Relaxed structures from a DFT study of Hf on Ir's site at the 1/2⟨110⟩ edge dislocation in Ir (Fm-3m)

They can include metastable forms and reference structures, such as a clean host or a free molecule. Learned potentials proposed many of the starting structures, and made any amorphous part.

The defect in the dipole's cell (HfIr743), relaxed in PBEsol with the first 502 atoms held:
744
Lattice="42.242 0 0 0.0701 26.5451 2.3458 0 0 9.383" pbc="T T T"
Ir 19.674 1.133 0.743
Ir 2.668 1.22 0.73
Ir 16.853 1.278 0.72
Ir 5.489 1.352 0.706
Ir 8.315 1.439 0.677
Ir 11.181 1.449 0.669
Ir 14.026 1.4 0.69
Ir 28.224 7.383 0.734
Ir 30.926 7.353 0.733
Ir 33.63 7.372 0.733
Ir 36.332 7.435 0.734
Ir 25.526 7.457 0.736
Ir 39.026 7.532 0.736
Ir 22.84 7.565 0.741
Ir 41.702 7.654 0.747
Ir 33.708 0.748 0.805
Ir 36.507 0.834 0.788
Ir 39.303 0.955 0.769
Ir 42.103 1.085 0.75
Ir 20.177 7.7 0.76
Ir 2.107 7.796 0.775
Ir 17.555 7.863 0.803
Ir 4.707 7.96 0.83
Ir 7.276 8.044 0.896
Ir 9.841 8.022 0.949
Ir 12.414 8.031 0.931
Ir 14.977 8.009 0.867
Ir 6.8 3.602 1.431
Ir 9.733 3.622 1.377
Ir 12.665 3.618 1.392
Ir 26.747 3.003 1.547
Ir 23.969 3.109 1.533
Ir 37.836 3.08 1.538
Ir 21.181 3.238 1.515
Ir 40.616 3.198 1.523
Ir 1.162 3.329 1.503
Ir 18.383 3.382 1.49
Ir 3.962 3.468 1.474
Ir 15.565 3.534 1.456
Ir 34.949 9.616 1.505
Ir 37.622 9.698 1.511
Ir 40.283 9.813 1.522
Ir 0.686 9.95 1.541
Ir 40.096 16.521 1.542
Ir 29.52 2.937 1.554
Ir 32.292 2.931 1.555
Ir 35.063 2.984 1.55
Ir 18.97 10.005 1.554
Ir 3.313 10.1 1.57
Ir 5.931 10.223 1.606
Ir 13.737 10.248 1.623
Ir 16.351 10.158 1.589
Ir 8.541 10.271 1.633
Ir 11.137 10.272 1.638
Ir 0.492 16.664 1.564
Ir 3.149 16.787 1.577
Ir 5.818 16.881 1.584
Ir 8.494 16.936 1.588
Ir 11.169 16.945 1.59
Ir 13.844 16.908 1.586
Ir 8.284 5.759 2.011
Ir 11.192 5.761 1.983
Ir 14.15 5.728 2.069
Ir 17.116 5.632 2.23
Ir 5.264 5.703 2.182
Ir 30.916 5.138 2.314
Ir 25.435 5.249 2.306
Ir 28.178 5.171 2.312
Ir 33.652 5.159 2.313
Ir 36.393 5.227 2.308
Ir 39.138 5.327 2.3
Ir 22.684 5.359 2.296
Ir 41.892 5.447 2.288
Ir 19.923 5.49 2.277
Ir 2.424 5.579 2.26
Ir 36.253 11.873 2.282
Ir 38.904 11.98 2.296
Ir 41.544 12.115 2.315
Ir 1.937 12.261 2.339
Ir 38.68 18.671 2.3
Ir 41.312 18.822 2.337
Ir 40.864 25.39 2.347
Ir 1.424 25.523 2.329
Ir 4.221 25.648 2.309
Ir 18.241 25.573 2.321
Ir 7.017 25.749 2.291
Ir 15.44 25.696 2.301
Ir 9.823 25.798 2.282
Ir 12.638 25.779 2.285
Ir 17.726 12.317 2.352
Ir 4.569 12.395 2.368
Ir 15.094 12.433 2.383
Ir 7.204 12.476 2.398
Ir 9.835 12.503 2.415
Ir 12.462 12.49 2.409
Ir 1.739 18.95 2.353
Ir 4.428 19.056 2.357
Ir 7.128 19.131 2.358
Ir 15.235 19.091 2.356
Ir 9.832 19.166 2.358
Ir 12.534 19.152 2.358
Ir 38.052 25.254 2.368
Ir 6.901 1.404 3.036
Ir 12.611 1.437 3.022
Ir 9.741 1.451 3.015
Ir 35.109 0.785 3.143
Ir 37.904 0.892 3.124
Ir 40.702 1.019 3.105
Ir 1.263 1.153 3.086
Ir 18.266 1.205 3.077
Ir 4.078 1.289 3.065
Ir 15.44 1.345 3.052
Ir 26.874 7.415 3.08
Ir 29.575 7.362 3.079
Ir 32.278 7.357 3.079
Ir 34.981 7.399 3.079
Ir 24.181 7.507 3.083
Ir 37.68 7.48 3.08
Ir 21.505 7.63 3.094
Ir 40.367 7.59 3.086
Ir 0.788 7.722 3.104
Ir 18.86 7.777 3.123
Ir 3.413 7.877 3.145
Ir 37.529 14.145 3.074
Ir 40.161 14.284 3.102
Ir 0.554 14.429 3.126
Ir 3.196 14.561 3.144
Ir 16.465 14.604 3.149
Ir 0.226 21.094 3.146
Ir 2.979 21.211 3.135
Ir 5.723 21.307 3.128
Ir 13.938 21.339 3.125
Ir 8.463 21.368 3.123
Ir 11.2 21.38 3.123
Ir 16.264 7.949 3.179
Ir 5.994 8.019 3.209
Ir 13.695 8.034 3.247
Ir 5.849 14.661 3.157
Ir 8.505 14.715 3.168
Ir 11.159 14.723 3.171
Ir 13.813 14.687 3.163
Ir 39.701 20.963 3.17
Ir 8.557 8.041 3.273
Ir 11.129 8.018 3.297
Ir 8.262 3.624 3.741
Ir 11.193 3.619 3.722
Ir 19.783 3.308 3.849
Ir 2.56 3.398 3.836
Ir 5.374 3.54 3.803
Ir 16.979 3.456 3.82
Ir 14.134 3.597 3.773
Ir 33.611 9.59 3.849
Ir 30.906 2.926 3.9
Ir 28.134 2.964 3.897
Ir 33.677 2.951 3.899
Ir 36.449 3.028 3.89
Ir 25.36 3.052 3.886
Ir 39.225 3.137 3.877
Ir 22.576 3.172 3.871
Ir 42.009 3.262 3.859
Ir 36.286 9.652 3.853
Ir 38.954 9.752 3.861
Ir 20.285 9.927 3.886
Ir 41.608 9.879 3.876
Ir 2.001 10.024 3.9
Ir 17.659 10.085 3.916
Ir 4.623 10.17 3.934
Ir 38.783 16.446 3.872
Ir 41.413 16.594 3.9
Ir 1.818 16.728 3.917
Ir 4.482 16.838 3.927
Ir 7.156 16.914 3.933
Ir 9.832 16.946 3.935
Ir 12.507 16.933 3.934
Ir 15.18 16.873 3.929
Ir 40.962 23.214 3.93
Ir 1.507 23.342 3.911
Ir 4.286 23.459 3.897
Ir 7.058 23.548 3.886
Ir 15.374 23.501 3.892
Ir 9.83 23.593 3.882
Ir 12.601 23.575 3.884
Ir 15.043 10.213 3.953
Ir 7.238 10.257 3.968
Ir 9.84 10.274 3.984
Ir 12.435 10.265 3.979
Ir 38.165 23.075 3.957
Ir 9.744 5.763 4.33
Ir 6.777 5.737 4.43
Ir 12.648 5.752 4.35
Ir 15.676 5.691 4.517
Ir 24.061 5.301 4.647
Ir 37.765 5.274 4.65
Ir 21.305 5.423 4.634
Ir 40.514 5.385 4.641
Ir 1.031 5.513 4.623
Ir 3.833 5.646 4.58
Ir 18.526 5.561 4.604
Ir 37.58 11.921 4.634
Ir 5.619 25.703 4.646
Ir 14.04 25.745 4.637
Ir 8.418 25.781 4.63
Ir 11.232 25.798 4.628
Ir 29.547 5.148 4.66
Ir 32.284 5.142 4.66
Ir 26.807 5.205 4.655
Ir 35.022 5.188 4.657
Ir 40.225 12.045 4.651
Ir 0.62 12.187 4.672
Ir 3.253 12.332 4.699
Ir 5.886 12.443 4.729
Ir 16.41 12.382 4.713
Ir 13.778 12.468 4.744
Ir 39.99 18.75 4.668
Ir 0.401 18.888 4.692
Ir 3.081 19.006 4.701
Ir 5.777 19.098 4.703
Ir 13.885 19.127 4.703
Ir 8.48 19.154 4.704
Ir 11.183 19.165 4.704
Ir 36.641 25.188 4.726
Ir 39.46 25.323 4.703
Ir 42.266 25.457 4.684
Ir 2.823 25.587 4.665
Ir 16.84 25.638 4.656
Ir 8.52 12.495 4.755
Ir 11.148 12.501 4.761
Ir 19.675 1.132 5.434
Ir 42.103 1.085 5.442
Ir 2.668 1.22 5.422
Ir 16.853 1.279 5.411
Ir 5.489 1.353 5.398
Ir 8.315 1.439 5.369
Ir 11.181 1.449 5.36
Ir 14.027 1.4 5.381
Ir 28.224 7.383 5.425
Ir 30.926 7.353 5.424
Ir 33.63 7.372 5.425
Ir 36.332 7.435 5.425
Ir 25.526 7.457 5.427
Ir 39.026 7.532 5.428
Ir 22.84 7.565 5.433
Ir 41.702 7.653 5.439
Ir 38.845 14.211 5.434
Ir 33.708 0.748 5.496
Ir 36.507 0.834 5.479
Ir 39.303 0.955 5.46
Ir 20.177 7.7 5.451
Ir 2.107 7.796 5.467
Ir 17.555 7.863 5.494
Ir 4.706 7.96 5.521
Ir 41.478 14.357 5.46
Ir 1.874 14.498 5.481
Ir 4.521 14.617 5.497
Ir 7.177 14.694 5.509
Ir 9.832 14.725 5.517
Ir 12.485 14.711 5.514
Ir 15.139 14.652 5.502
Ir 38.296 20.897 5.538
Ir 41.089 21.03 5.501
Ir 1.604 21.155 5.486
Ir 4.352 21.263 5.477
Ir 7.094 21.343 5.471
Ir 15.309 21.3 5.474
Ir 9.832 21.38 5.468
Ir 12.568 21.366 5.469
Ir 7.276 8.044 5.588
Ir 9.841 8.022 5.641
Ir 12.414 8.031 5.622
Ir 14.977 8.009 5.559
Ir 15.564 3.534 6.148
Ir 6.8 3.602 6.122
Ir 9.733 3.622 6.068
Ir 12.665 3.618 6.084
Ir 29.52 2.937 6.245
Ir 32.292 2.931 6.246
Ir 26.747 3.003 6.238
Ir 35.063 2.984 6.241
Ir 23.969 3.109 6.225
Ir 37.836 3.08 6.229
Ir 21.181 3.238 6.207
Ir 40.616 3.198 6.214
Ir 1.162 3.329 6.194
Ir 18.384 3.381 6.181
Ir 3.962 3.468 6.166
Ir 34.949 9.616 6.197
Ir 37.622 9.698 6.203
Ir 40.283 9.813 6.213
Ir 0.686 9.95 6.232
Ir 18.97 10.005 6.245
Ir 40.096 16.521 6.234
Ir 2.897 23.403 6.249
Ir 16.763 23.449 6.244
Ir 5.673 23.508 6.236
Ir 13.988 23.544 6.232
Ir 8.444 23.577 6.229
Ir 11.215 23.592 6.228
Ir 3.313 10.1 6.262
Ir 5.931 10.223 6.298
Ir 13.737 10.248 6.314
Ir 16.351 10.158 6.28
Ir 8.541 10.271 6.324
Ir 11.137 10.272 6.33
Ir 0.492 16.664 6.256
Ir 3.149 16.787 6.269
Ir 5.818 16.881 6.276
Ir 8.494 16.936 6.28
Ir 11.169 16.945 6.281
Ir 13.844 16.908 6.277
Ir 39.565 23.145 6.288
Ir 0.115 23.28 6.266
Ir 8.284 5.759 6.702
Ir 11.192 5.761 6.675
Ir 14.15 5.728 6.76
Ir 17.116 5.632 6.922
Ir 5.264 5.703 6.873
Ir 30.916 5.138 7.006
Ir 25.435 5.249 6.998
Ir 28.178 5.17 7.004
Ir 33.652 5.159 7.005
Ir 36.393 5.227 7
Ir 39.138 5.327 6.992
Ir 22.684 5.359 6.987
Ir 41.892 5.447 6.98
Ir 19.923 5.49 6.968
Ir 2.424 5.579 6.952
Ir 36.253 11.873 6.973
Ir 38.904 11.98 6.988
Ir 41.544 12.115 7.006
Ir 1.936 12.261 7.031
Ir 17.726 12.317 7.043
Ir 38.68 18.671 6.992
Ir 41.312 18.822 7.029
Ir 1.739 18.95 7.044
Ir 4.428 19.056 7.048
Ir 7.128 19.131 7.049
Ir 15.235 19.091 7.048
Ir 9.832 19.166 7.05
Ir 12.534 19.152 7.049
Ir 40.864 25.39 7.039
Ir 1.424 25.523 7.02
Ir 4.221 25.648 7.001
Ir 18.241 25.573 7.013
Ir 7.017 25.749 6.983
Ir 15.441 25.696 6.992
Ir 9.823 25.798 6.973
Ir 12.638 25.779 6.977
Ir 4.569 12.395 7.059
Ir 15.094 12.433 7.075
Ir 7.204 12.476 7.089
Ir 9.835 12.503 7.106
Ir 12.462 12.49 7.101
Ir 38.052 25.254 7.06
Ir 15.44 1.345 7.743
Ir 6.901 1.405 7.728
Ir 12.611 1.437 7.714
Ir 9.741 1.451 7.706
Ir 35.109 0.785 7.834
Ir 37.904 0.892 7.816
Ir 40.702 1.019 7.797
Ir 1.264 1.153 7.778
Ir 18.266 1.205 7.769
Ir 4.078 1.289 7.756
Ir 26.874 7.415 7.772
Ir 29.575 7.362 7.77
Ir 32.278 7.357 7.77
Ir 34.981 7.399 7.771
Ir 24.181 7.507 7.775
Ir 37.68 7.48 7.772
Ir 21.505 7.63 7.786
Ir 40.367 7.59 7.777
Ir 0.788 7.722 7.796
Ir 18.86 7.777 7.815
Ir 3.413 7.877 7.837
Ir 37.529 14.145 7.766
Ir 40.161 14.284 7.794
Ir 0.554 14.429 7.817
Ir 3.196 14.561 7.835
Ir 16.465 14.604 7.841
Ir 5.849 14.661 7.849
Ir 0.226 21.094 7.838
Ir 2.979 21.211 7.827
Ir 5.723 21.307 7.819
Ir 13.938 21.339 7.817
Ir 8.463 21.368 7.815
Ir 11.2 21.38 7.814
Ir 16.264 7.949 7.87
Ir 5.994 8.019 7.9
Ir 13.695 8.034 7.938
Ir 8.505 14.715 7.86
Ir 11.159 14.723 7.863
Ir 13.813 14.687 7.855
Ir 39.701 20.963 7.862
Ir 8.558 8.041 7.964
Ir 11.129 8.018 7.988
Ir 8.262 3.625 8.433
Ir 11.194 3.619 8.413
Ir 19.783 3.308 8.541
Ir 2.56 3.398 8.527
Ir 5.374 3.54 8.494
Ir 16.979 3.456 8.511
Ir 14.134 3.597 8.465
Ir 33.611 9.59 8.54
Ir 36.286 9.652 8.545
Ir 30.906 2.926 8.592
Ir 28.134 2.964 8.589
Ir 33.677 2.951 8.591
Ir 36.449 3.028 8.582
Ir 25.359 3.052 8.578
Ir 39.225 3.137 8.568
Ir 22.576 3.172 8.562
Ir 42.009 3.262 8.551
Ir 38.954 9.752 8.553
Ir 20.285 9.927 8.577
Ir 41.608 9.879 8.567
Ir 2.001 10.024 8.591
Ir 17.659 10.085 8.608
Ir 4.623 10.17 8.625
Ir 15.043 10.213 8.644
Ir 38.783 16.446 8.564
Ir 41.413 16.594 8.592
Ir 1.818 16.728 8.609
Ir 4.482 16.838 8.619
Ir 7.156 16.914 8.624
Ir 9.832 16.946 8.627
Ir 12.507 16.933 8.625
Ir 15.18 16.873 8.62
Ir 38.165 23.075 8.649
Ir 40.962 23.214 8.622
Ir 1.507 23.342 8.603
Ir 4.286 23.459 8.588
Ir 7.058 23.548 8.577
Ir 15.374 23.501 8.583
Ir 9.83 23.593 8.574
Ir 12.601 23.575 8.575
Ir 7.238 10.257 8.659
Ir 9.84 10.274 8.675
Ir 12.435 10.265 8.671
Ir 9.744 5.764 9.022
Ir 12.648 5.752 9.041
Ir 6.776 5.737 9.122
Ir 15.676 5.691 9.209
Ir 26.807 5.205 9.347
Ir 35.022 5.188 9.348
Ir 24.061 5.301 9.339
Ir 37.765 5.274 9.342
Ir 21.305 5.423 9.326
Ir 40.515 5.385 9.332
Ir 1.031 5.513 9.315
Ir 3.833 5.646 9.271
Ir 18.526 5.561 9.295
Ir 37.58 11.921 9.326
Ir 40.225 12.045 9.342
Ir 16.84 25.638 9.348
Ir 5.619 25.703 9.337
Ir 14.04 25.745 9.329
Ir 8.418 25.781 9.322
Ir 11.232 25.798 9.319
Ir 29.547 5.148 9.351
Ir 32.284 5.142 9.352
Ir 0.62 12.187 9.363
Ir 3.253 12.332 9.39
Ir 5.886 12.443 9.421
Ir 16.41 12.382 9.404
Ir 8.52 12.495 9.446
Ir 13.777 12.468 9.436
Ir 39.99 18.75 9.36
Ir 0.401 18.888 9.384
Ir 3.081 19.006 9.393
Ir 5.777 19.098 9.395
Ir 13.885 19.127 9.395
Ir 8.48 19.154 9.395
Ir 11.183 19.165 9.395
Ir 36.641 25.188 9.417
Ir 39.46 25.323 9.395
Ir 42.266 25.457 9.375
Ir 2.823 25.587 9.356
Ir 11.148 12.501 9.452
Ir 38.845 14.211 10.126
Ir 41.478 14.357 10.152
Ir 1.874 14.498 10.172
Ir 4.521 14.617 10.188
Ir 7.177 14.694 10.201
Ir 9.832 14.725 10.209
Ir 12.485 14.711 10.206
Ir 15.139 14.652 10.194
Ir 38.296 20.897 10.23
Ir 41.089 21.03 10.192
Ir 1.604 21.155 10.178
Ir 4.352 21.263 10.168
Ir 7.094 21.343 10.162
Ir 15.309 21.3 10.166
Ir 9.832 21.38 10.16
Ir 12.568 21.366 10.161
Ir 2.897 23.403 10.941
Ir 16.763 23.449 10.936
Ir 5.673 23.508 10.928
Ir 13.988 23.544 10.924
Ir 8.444 23.577 10.92
Ir 11.215 23.592 10.92
Ir 39.565 23.145 10.979
Ir 0.115 23.28 10.957
Ir 30.91 0.734 0.817
Ir 28.088 0.765 0.805
Ir 25.286 0.857 0.789
Ir 22.485 0.99 0.766
Ir 29.641 16.269 1.44
Ir 32.245 16.253 1.443
Ir 26.925 9.634 1.504
Ir 29.598 9.582 1.5
Ir 32.273 9.577 1.501
Ir 24.257 9.724 1.513
Ir 21.603 9.85 1.528
Ir 27.039 16.313 1.462
Ir 34.854 16.272 1.469
Ir 24.428 16.401 1.502
Ir 37.471 16.372 1.507
Ir 21.8 16.559 1.539
Ir 19.164 16.706 1.564
Ir 16.51 16.826 1.578
Ir 30.951 18.517 2.119
Ir 28.377 18.482 2.179
Ir 33.529 18.476 2.168
Ir 36.095 18.516 2.237
Ir 28.289 11.824 2.266
Ir 30.94 11.799 2.261
Ir 33.595 11.812 2.269
Ir 25.634 11.894 2.28
Ir 22.988 12.012 2.298
Ir 20.353 12.16 2.321
Ir 25.78 18.543 2.257
Ir 23.208 18.704 2.3
Ir 20.577 18.862 2.34
Ir 21.052 25.432 2.344
Ir 17.916 18.993 2.352
Ir 26.697 25.142 2.397
Ir 29.558 25.109 2.434
Ir 32.409 25.08 2.424
Ir 35.237 25.133 2.397
Ir 23.87 25.284 2.37
Ir 29.628 14.035 3.019
Ir 32.258 14.022 3.018
Ir 34.892 14.054 3.04
Ir 26.687 0.805 3.143
Ir 23.89 0.917 3.122
Ir 21.083 1.06 3.101
Ir 26.999 14.057 3.054
Ir 24.368 14.173 3.072
Ir 21.736 14.32 3.103
Ir 19.105 14.476 3.129
Ir 19.433 21.139 3.146
Ir 16.681 21.255 3.133
Ir 29.493 0.739 3.156
Ir 32.315 0.735 3.158
Ir 36.881 20.833 3.232
Ir 24.995 20.856 3.244
Ir 22.205 21 3.181
Ir 28.118 20.793 3.42
Ir 33.865 20.767 3.409
Ir 30.975 20.763 3.454
Ir 28.261 9.601 3.848
Ir 30.935 9.574 3.845
Ir 25.734 16.337 3.832
Ir 28.346 16.272 3.802
Ir 30.948 16.254 3.788
Ir 33.549 16.254 3.801
Ir 36.163 16.312 3.834
Ir 25.59 9.672 3.854
Ir 22.929 9.784 3.865
Ir 23.112 16.472 3.868
Ir 20.485 16.635 3.9
Ir 17.839 16.771 3.918
Ir 20.946 23.254 3.93
Ir 18.155 23.39 3.907
Ir 26.578 22.942 3.994
Ir 35.338 22.935 3.997
Ir 23.746 23.109 3.97
Ir 29.551 22.934 4.07
Ir 32.424 22.908 4.058
Ir 27.088 18.512 4.529
Ir 29.68 18.513 4.474
Ir 32.249 18.494 4.48
Ir 34.811 18.481 4.546
Ir 29.616 11.804 4.609
Ir 32.268 11.8 4.609
Ir 34.924 11.837 4.62
Ir 24.31 11.945 4.635
Ir 26.961 11.856 4.618
Ir 24.487 18.612 4.61
Ir 37.383 18.586 4.616
Ir 21.668 12.08 4.654
Ir 19.038 12.239 4.681
Ir 21.895 18.784 4.668
Ir 19.252 18.931 4.692
Ir 16.576 19.047 4.7
Ir 25.29 25.203 4.731
Ir 22.456 25.359 4.705
Ir 19.646 25.503 4.679
Ir 28.11 25.109 4.756
Ir 30.984 25.092 4.78
Ir 33.826 25.094 4.758
Ir 28.316 14.044 5.379
Ir 30.944 14.025 5.36
Ir 33.574 14.032 5.373
Ir 25.68 14.116 5.406
Ir 36.211 14.091 5.402
Ir 23.048 14.238 5.431
Ir 30.906 0.731 5.505
Ir 28.089 0.766 5.498
Ir 25.288 0.857 5.479
Ir 22.489 0.987 5.456
Ir 20.42 14.4 5.463
Ir 17.785 14.544 5.485
Ir 20.814 21.07 5.503
Ir 18.058 21.2 5.484
Ir 23.619 20.926 5.556
Ir 26.604 20.811 5.707
Ir 35.392 20.793 5.666
Ir 29.531 20.783 5.78
Ir 32.405 20.758 5.792
Ir 29.65 16.256 6.141
Ir 32.246 16.25 6.139
Ir 26.925 9.635 6.194
Ir 29.598 9.581 6.192
Ir 32.272 9.58 6.193
Ir 24.257 9.723 6.205
Ir 21.605 9.854 6.221
Ir 27.043 16.301 6.162
Ir 34.855 16.272 6.16
Ir 24.419 16.387 6.197
Ir 37.472 16.372 6.199
Ir 21.802 16.556 6.233
Ir 19.164 16.706 6.255
Ir 16.51 16.826 6.27
Ir 25.185 23.005 6.332
Ir 36.759 23.004 6.319
Ir 22.346 23.177 6.292
Ir 19.552 23.325 6.264
Ir 30.984 22.921 6.415
Ir 33.893 22.903 6.378
Ir 28.045 22.952 6.367
Ir 28.38 18.513 6.813
Ir 30.953 18.507 6.81
Ir 25.795 18.514 6.875
Ir 33.53 18.476 6.855
Ir 36.095 18.518 6.928
Ir 28.287 11.82 6.96
Ir 30.939 11.802 6.954
Ir 33.596 11.811 6.96
Ir 25.636 11.891 6.973
Ir 22.988 12.014 6.991
Ir 20.352 12.156 7.011
Ir 23.221 18.7 6.988
Ir 20.582 18.861 7.024
Ir 17.918 18.992 7.042
Ir 21.053 25.43 7.037
Ir 29.544 25.096 7.116
Ir 32.41 25.083 7.116
Ir 35.236 25.133 7.088
Ir 26.702 25.151 7.096
Ir 23.877 25.274 7.058
Ir 29.637 14.015 7.709
Ir 32.262 14.019 7.71
Ir 27 14.084 7.733
Ir 34.894 14.053 7.732
Ir 32.316 0.737 7.849
Ir 26.687 0.803 7.836
Ir 23.888 0.92 7.814
Ir 21.084 1.058 7.791
Ir 24.357 14.147 7.758
Ir 21.732 14.317 7.795
Ir 19.103 14.474 7.82
Ir 19.437 21.138 7.837
Ir 16.685 21.255 7.825
Ir 29.497 0.742 7.85
Ir 36.885 20.833 7.923
Ir 22.208 20.994 7.869
Ir 25.101 20.83 7.972
Ir 28.176 20.849 8.063
Ir 33.873 20.769 8.094
Ir 30.969 20.762 8.154
Ir 28.261 9.603 8.539
Ir 30.935 9.574 8.537
Ir 25.591 9.674 8.546
Ir 30.947 16.249 8.478
Ir 33.55 16.25 8.49
Ir 25.729 16.324 8.521
Ir 28.339 16.284 8.488
Ir 36.163 16.313 8.525
Ir 22.928 9.784 8.557
Ir 23.109 16.465 8.557
Ir 20.482 16.631 8.589
Ir 17.839 16.771 8.61
Ir 23.762 23.088 8.645
Ir 20.95 23.253 8.623
Ir 18.157 23.391 8.6
Ir 26.612 22.949 8.718
Ir 35.341 22.935 8.687
Ir 32.424 22.908 8.753
Ir 29.568 22.952 8.765
Ir 29.675 18.491 9.164
Ir 32.258 18.496 9.176
Ir 34.805 18.479 9.235
Hf 27.061 18.672 9.211
Ir 29.614 11.805 9.302
Ir 32.268 11.799 9.302
Ir 34.924 11.837 9.312
Ir 24.31 11.945 9.329
Ir 26.96 11.864 9.311
Ir 21.668 12.083 9.347
Ir 24.47 18.574 9.327
Ir 37.381 18.587 9.308
Ir 19.038 12.238 9.373
Ir 21.875 18.787 9.357
Ir 19.256 18.931 9.383
Ir 16.579 19.047 9.392
Ir 25.288 25.208 9.417
Ir 22.465 25.353 9.39
Ir 19.647 25.503 9.369
Ir 28.12 25.114 9.455
Ir 30.99 25.099 9.47
Ir 33.827 25.095 9.45
Ir 30.943 14.025 10.053
Ir 33.574 14.033 10.065
Ir 25.683 14.123 10.096
Ir 28.315 14.055 10.066
Ir 36.211 14.091 10.094
Ir 23.052 14.243 10.125
Ir 20.421 14.4 10.155
Ir 17.785 14.544 10.177
Ir 23.607 20.919 10.229
Ir 20.815 21.073 10.199
Ir 18.058 21.2 10.176
Ir 35.393 20.792 10.356
Ir 29.499 20.762 10.472
Ir 32.424 20.761 10.477
Ir 26.607 20.907 10.512
Ir 25.117 23.043 11.014
Ir 36.758 23.003 11.011
Ir 22.344 23.18 10.98
Ir 19.551 23.326 10.956
Ir 30.971 22.91 11.106
Ir 33.898 22.904 11.069
Ir 28.133 22.959 11.092
